Relaxed surfaces of Sc3V6C8 (R-3)

Miller indices refer to the conventional cell with roughly a = 5.3 Å, c = 22.6 Å. A slab's termination, or an adsorbate's site, needn't be the most stable one. Unless it was free, the lattice is the bulk crystal's, which may come from another functional.

A (2-1-16) slab (40 C, 15 Sc and 30 V atoms), relaxed in r2SCAN:
85
Lattice="9.1496 0 0 3.0499 9.1749 0 0 0 23.8601" pbc="T T F"
C 7.612 4.952 7.42
Sc 3.044 3.088 7.503
Sc 6.1 3.058 7.497
C 4.584 4.781 7.501
C 10.658 4.783 7.507
C 4.576 1.24 7.632
Sc 9.151 2.993 7.59
C 4.583 7.685 7.596
C 10.666 7.685 7.589
C 1.487 1.345 7.696
C 7.656 1.348 7.696
V 5.924 6.075 7.697
V 9.315 6.068 7.682
V 3.052 9.075 7.742
V 3.052 6.315 7.798
V 2.82 0.044 7.858
V 6.327 0.04 7.854
V 4.573 1.402 9.574
C 9.156 6.281 9.643
Sc 7.62 4.629 9.702
C 3.054 6.292 9.695
C 6.085 6.271 9.655
C 3.042 0.009 9.81
C 6.109 0.009 9.802
C 3.06 2.882 9.83
C 6.092 2.887 9.822
C 9.145 2.866 9.836
Sc 4.567 4.496 9.811
Sc 1.542 4.571 9.773
V 4.691 7.628 9.755
V 10.545 7.632 9.757
V 1.689 1.571 9.871
V 7.461 1.587 9.862
V 7.627 7.79 9.954
V 9.145 2.909 11.743
C 4.562 7.806 11.836
C 7.627 7.836 11.828
C 10.69 7.812 11.816
V 5.923 9.144 11.847
V 9.324 9.149 11.829
C 1.522 1.519 11.935
C 7.628 1.522 11.925
Sc 6.1 6.108 11.93
Sc 3.048 6.179 11.887
V 2.876 3.068 12.031
V 6.276 3.073 12.013
C 1.509 4.404 12.044
C 4.573 4.381 12.032
C 7.638 4.411 12.024
Sc 9.152 6.037 11.973
V 9.154 0.132 12.117
V 4.572 4.426 13.906
C 3.058 0.154 14.038
C 6.089 0.159 14.03
C 9.154 0.176 14.024
V 1.688 1.455 13.998
V 7.46 1.47 13.989
Sc 7.633 7.72 14.049
C 3.041 3.032 14.058
C 6.107 3.032 14.05
V 1.655 4.584 14.103
V 7.508 4.588 14.105
Sc 10.658 7.645 14.087
C 3.043 5.936 14.217
C 6.115 5.945 14.205
C 9.146 5.924 14.166
Sc 4.58 7.587 14.158
V 4.576 1.639 14.286
V 2.822 3.001 16.006
V 6.33 2.997 16.002
V 9.148 3.141 16.118
V 9.147 5.901 16.062
C 1.493 1.694 16.164
C 7.662 1.697 16.164
C 4.573 1.801 16.228
V 2.884 6.148 16.178
V 6.275 6.142 16.163
Sc 9.148 0.049 16.27
C 1.533 4.531 16.271
C 7.617 4.532 16.264
C 4.587 7.264 16.44
C 7.615 7.435 16.359
C 10.691 7.434 16.353
Sc 9.156 9.129 16.357
Sc 6.099 9.159 16.363
